Relaxed structures: C2/m MnPS3(001) on P-3c1 Mg4Nb2O9(0001)

3 cells of MnPS3(001) on 4 of Mg4Nb2O9(0001), with [3-10] along [11-20]; the film is strained by −1.6% and −1.6% in the plane and +1.7% along its normal. The learned potential PET-MAD placed the film on the substrate, for up to three pairs of terminations. DFT then relaxed up to 6 Å on each side of the interface, with the rest of the substrate held and the rest of the film rigid, and the same atoms of each slab alone.

The interface (48 Mg, 18 Mn, 24 Nb, 108 O, 18 P and 54 S atoms), relaxed in r2SCAN+rVV10:
270
Lattice="10.2757 0 0 -5.1378 8.899 0 0 0 51.84" pbc="T T F"
Mg -0.002 2.964 6.669
Mg 5.136 2.964 6.669
Mg -2.571 7.414 6.669
Mg 2.567 7.414 6.669
O 1.679 0.129 7.017
O 6.816 0.129 7.017
O 4.184 1.386 7.014
O 9.321 1.386 7.014
O 1.841 2.925 7.018
O 6.979 2.925 7.018
O -0.89 4.578 7.017
O 4.247 4.578 7.017
O 1.615 5.835 7.014
O 6.753 5.835 7.014
O -0.728 7.375 7.018
O 4.41 7.375 7.018
Nb 2.567 4.447 7.832
Nb 7.705 4.447 7.832
Nb -0.002 8.896 7.832
Nb 5.136 8.896 7.832
Mg 2.568 1.481 8.403
Mg 7.705 1.481 8.403
Mg -0.001 5.93 8.403
Mg 5.137 5.93 8.403
O 0.744 1.305 9.33
O 5.882 1.305 9.33
O -1.814 3.15 9.333
O 3.324 3.15 9.333
O 1.064 4.442 9.331
O 6.201 4.442 9.331
O -1.825 5.754 9.33
O 3.313 5.754 9.33
O -4.383 7.6 9.333
O 0.755 7.6 9.333
O -1.505 8.891 9.331
O 3.633 8.891 9.331
Mg -0.001 2.966 10.197
Mg 5.137 2.966 10.197
Mg -2.57 7.416 10.197
Mg 2.568 7.416 10.197
Nb 0 0 10.84
Nb 5.138 0 10.84
Nb -2.569 4.449 10.84
Nb 2.569 4.449 10.84
O -0.747 1.55 11.652
O 4.391 1.55 11.652
O 1.6 3.028 11.652
O 6.738 3.028 11.652
O -0.853 4.321 11.652
O 4.285 4.321 11.652
O -3.316 5.999 11.652
O 1.822 5.999 11.652
O -0.969 7.477 11.652
O 4.169 7.477 11.652
O -3.422 8.771 11.652
O 1.716 8.771 11.652
Mg 2.569 1.483 12.6
Mg 7.707 1.483 12.6
Mg 0 5.933 12.6
Mg 5.138 5.933 12.6
Mg 0 2.966 13.056
Mg 5.138 2.966 13.056
Mg -2.569 7.416 13.056
Mg 2.569 7.416 13.056
O 3.422 0.128 14.005
O 8.56 0.128 14.005
O 0.969 1.422 14.005
O 6.107 1.422 14.005
O 3.316 2.9 14.005
O 8.454 2.9 14.005
O 0.853 4.578 14.005
O 5.991 4.578 14.005
O -1.6 5.871 14.005
O 3.538 5.871 14.005
O 0.747 7.349 14.005
O 5.885 7.349 14.005
Nb 0 0 14.805
Nb 5.138 0 14.805
Nb -2.569 4.449 14.805
Nb 2.569 4.449 14.805
Mg 2.569 1.483 15.496
Mg 7.707 1.483 15.496
Mg 0 5.933 15.496
Mg 5.138 5.933 15.496
O 1.491 0 16.313
O 6.629 0 16.313
O -0.746 1.291 16.313
O 4.392 1.291 16.313
O 1.823 3.158 16.313
O 6.961 3.158 16.313
O -1.078 4.449 16.313
O 4.06 4.449 16.313
O -3.314 5.741 16.313
O 1.823 5.741 16.313
O -0.746 7.608 16.313
O 4.392 7.608 16.313
Mg 0 2.966 17.13
Mg 5.138 2.966 17.13
Mg -2.569 7.416 17.13
Mg 2.569 7.416 17.13
Nb 0 0 17.822
Nb 5.138 0 17.822
Nb -2.569 4.449 17.822
Nb 2.569 4.449 17.822
O 0.747 1.55 18.621
O 5.885 1.55 18.621
O -1.6 3.028 18.621
O 3.538 3.028 18.621
O 0.853 4.321 18.621
O 5.991 4.321 18.621
O -1.822 5.999 18.621
O 3.316 5.999 18.621
O -4.169 7.477 18.621
O 0.969 7.477 18.621
O -1.716 8.771 18.621
O 3.422 8.771 18.621
Mg 2.569 1.483 19.57
Mg 7.707 1.483 19.57
Mg 0 5.933 19.57
Mg 5.138 5.933 19.57
Mg 0 2.966 20.026
Mg 5.138 2.966 20.026
Mg -2.569 7.416 20.026
Mg 2.569 7.416 20.026
O 1.716 0.128 20.975
O 6.853 0.128 20.975
O 4.169 1.422 20.975
O 9.307 1.422 20.975
O 1.822 2.9 20.975
O 6.96 2.9 20.975
O -0.853 4.578 20.975
O 4.285 4.578 20.975
O 1.6 5.871 20.975
O 6.738 5.871 20.975
O -0.747 7.349 20.975
O 4.391 7.349 20.975
Nb 0.002 -0.001 21.785
Nb 2.569 4.45 21.789
Nb -2.569 4.452 21.785
Nb -0.002 8.897 21.785
Mg 2.568 1.49 22.436
Mg 7.707 1.484 22.438
Mg 0.006 5.932 22.435
Mg 5.134 5.929 22.436
O 3.63 0.017 23.294
O 0.752 1.299 23.294
O 5.889 1.316 23.295
O -1.806 3.143 23.296
O 3.325 3.149 23.296
O 1.064 4.448 23.297
O 6.207 4.453 23.294
O -1.801 5.749 23.294
O 3.319 5.756 23.296
O 0.748 7.6 23.294
O 5.879 7.586 23.294
O 3.624 8.893 23.295
Mg 0.014 2.961 24.25
Mg 5.138 2.983 24.25
Mg -2.569 7.417 24.229
Mg 2.557 7.41 24.25
Nb 5.146 0.031 24.781
Nb -2.549 4.43 24.781
Nb 2.57 4.452 24.792
Nb 5.111 8.896 24.781
O -0.734 1.523 25.61
O 4.414 1.529 25.643
O 1.648 3.041 25.608
O 6.758 3.057 25.613
O -0.884 4.317 25.642
O 4.253 4.36 25.607
O -3.255 5.957 25.595
O 1.81 5.955 25.609
O 4.178 7.512 25.643
O -0.961 7.555 25.595
O -3.491 8.743 25.597
O 1.683 8.775 25.611
Mg 2.561 1.437 25.984
Mg 7.707 1.484 26.037
Mg -0.036 5.968 25.978
Mg 5.184 5.953 25.981
S 2.628 0.553 28.643
S 0.853 3.489 28.648
S 4.303 3.469 28.647
S -0.835 6.394 28.642
S 2.596 6.467 28.647
S 5.957 6.474 28.64
S 6.002 0.53 28.674
S 9.429 0.508 28.673
S 7.733 3.487 28.676
P 4.325 1.533 29.192
P -0.835 4.436 29.195
P 4.261 7.454 29.193
Mn 0.862 1.529 30.298
Mn 7.726 1.507 30.329
Mn 2.587 4.474 30.28
Mn 5.997 4.463 30.297
Mn -2.551 7.438 30.277
Mn 0.89 7.441 30.297
P 4.291 1.506 31.397
P -0.843 4.475 31.4
P 4.295 7.437 31.398
S 2.604 2.483 31.934
S 5.98 2.479 31.944
S -2.537 5.461 31.914
S 0.849 5.453 31.925
S 4.3 5.488 31.935
S -4.277 8.416 31.904
S -0.847 8.446 31.913
S -0.841 2.531 31.957
S 2.614 8.413 31.955
S 0.854 1.448 35.193
S 4.322 1.522 35.201
S 7.661 1.523 35.193
S 5.992 4.414 35.193
S -0.816 4.489 35.201
S 2.523 4.489 35.193
S 0.854 7.38 35.193
S -2.615 7.455 35.193
S 4.322 7.455 35.201
P 5.994 2.487 35.722
P 0.856 5.454 35.722
P -4.282 8.42 35.722
Mn -0.857 2.482 36.838
Mn 2.564 2.49 36.838
Mn 4.281 5.449 36.838
Mn -2.574 5.456 36.838
Mn -0.857 8.415 36.838
Mn 2.564 8.423 36.838
P 5.989 2.485 37.954
P 0.851 5.451 37.954
P -4.287 8.418 37.954
S 2.523 0.484 38.475
S 9.459 0.484 38.483
S 5.991 0.558 38.483
S 4.322 3.45 38.483
S 7.661 3.45 38.475
S 0.853 3.525 38.483
S -0.816 6.416 38.483
S 2.523 6.416 38.475
S 5.991 6.491 38.483
S 2.548 2.426 41.802
S -0.92 2.501 41.802
S 6.016 2.501 41.81
S -2.59 5.392 41.802
S 0.878 5.467 41.81
S 4.218 5.467 41.802
S -4.26 8.433 41.81
S -0.92 8.433 41.802
S 2.548 8.359 41.802
P 2.55 0.499 42.331
P 7.688 3.466 42.331
P 2.55 6.432 42.331
Mn 5.975 0.494 43.447
Mn 9.396 0.502 43.447
Mn 0.837 3.461 43.447
Mn 4.258 3.468 43.447
Mn -0.88 6.434 43.447
Mn 5.975 6.427 43.447
P 2.545 0.497 44.563
P 7.683 3.463 44.563
P 2.545 6.429 44.563
S 0.878 1.462 45.092
S 4.217 1.462 45.084
S 7.685 1.536 45.092
S -0.921 4.428 45.084
S 6.016 4.428 45.092
S 2.547 4.503 45.092
S 0.878 7.394 45.092
S 4.217 7.395 45.084
S -2.59 7.469 45.092

The strained slab of C2/m MnPS3(001) alone (18 Mn, 18 P and 54 S atoms), relaxed in r2SCAN+rVV10:
90
Lattice="10.2757 0 0 -5.1378 8.899 0 0 0 30.24" pbc="T T F"
S 2.608 0.533 6.882
S 5.986 0.534 6.881
S 9.435 0.49 6.882
S 0.848 3.5 6.881
S 4.297 3.458 6.881
S 7.746 3.5 6.882
S -0.841 6.424 6.881
S 2.608 6.466 6.882
S 5.987 6.466 6.88
P 4.297 1.508 7.417
P -0.841 4.474 7.418
P 4.297 7.439 7.418
Mn 0.871 1.511 8.518
Mn 7.725 1.507 8.518
Mn 2.587 4.473 8.518
Mn 6.008 4.478 8.518
Mn -2.551 7.439 8.518
Mn 0.871 7.444 8.518
P 4.294 1.509 9.624
P -0.843 4.474 9.625
P 4.293 7.441 9.625
S -0.84 2.523 10.159
S 2.606 2.485 10.159
S 5.988 2.485 10.151
S -2.532 5.451 10.159
S 0.85 5.451 10.151
S 4.297 5.49 10.159
S -4.289 8.417 10.151
S 2.605 8.418 10.16
S -0.841 8.457 10.158
S 0.854 1.448 13.475
S 4.322 1.523 13.483
S 7.661 1.523 13.475
S 5.992 4.415 13.475
S -0.816 4.489 13.483
S 2.523 4.489 13.475
S 0.854 7.381 13.475
S -2.615 7.456 13.475
S 4.322 7.455 13.483
P 5.994 2.488 14.004
P 0.856 5.454 14.004
P -4.282 8.421 14.004
Mn -0.857 2.483 15.12
Mn 2.564 2.49 15.12
Mn 4.281 5.449 15.12
Mn -2.574 5.457 15.12
Mn -0.857 8.415 15.12
Mn 2.564 8.423 15.12
P 5.989 2.485 16.236
P 0.851 5.452 16.236
P -4.287 8.418 16.236
S 2.523 0.484 16.757
S 9.459 0.484 16.765
S 5.991 0.559 16.765
S 0.853 3.525 16.765
S 4.321 3.45 16.765
S 7.661 3.45 16.757
S -0.816 6.417 16.765
S 2.523 6.417 16.757
S 5.991 6.491 16.765
S 2.548 2.426 20.084
S -0.92 2.501 20.084
S 6.016 2.501 20.092
S -2.59 5.393 20.084
S 0.878 5.467 20.092
S 4.217 5.468 20.084
S -4.26 8.434 20.092
S -0.921 8.434 20.084
S 2.548 8.359 20.084
P 2.55 0.5 20.613
P 7.688 3.466 20.613
P 2.55 6.433 20.613
Mn 5.975 0.495 21.729
Mn 9.396 0.502 21.729
Mn 0.837 3.461 21.729
Mn 4.258 3.469 21.729
Mn -0.88 6.435 21.729
Mn 5.975 6.427 21.729
P 2.545 0.497 22.845
P 7.683 3.463 22.845
P 2.545 6.43 22.845
S 0.878 1.462 23.374
S 4.217 1.462 23.365
S 7.685 1.537 23.374
S -0.921 4.429 23.365
S 6.016 4.428 23.374
S 2.547 4.503 23.374
S 0.878 7.395 23.374
S 4.217 7.395 23.365
S -2.591 7.47 23.374
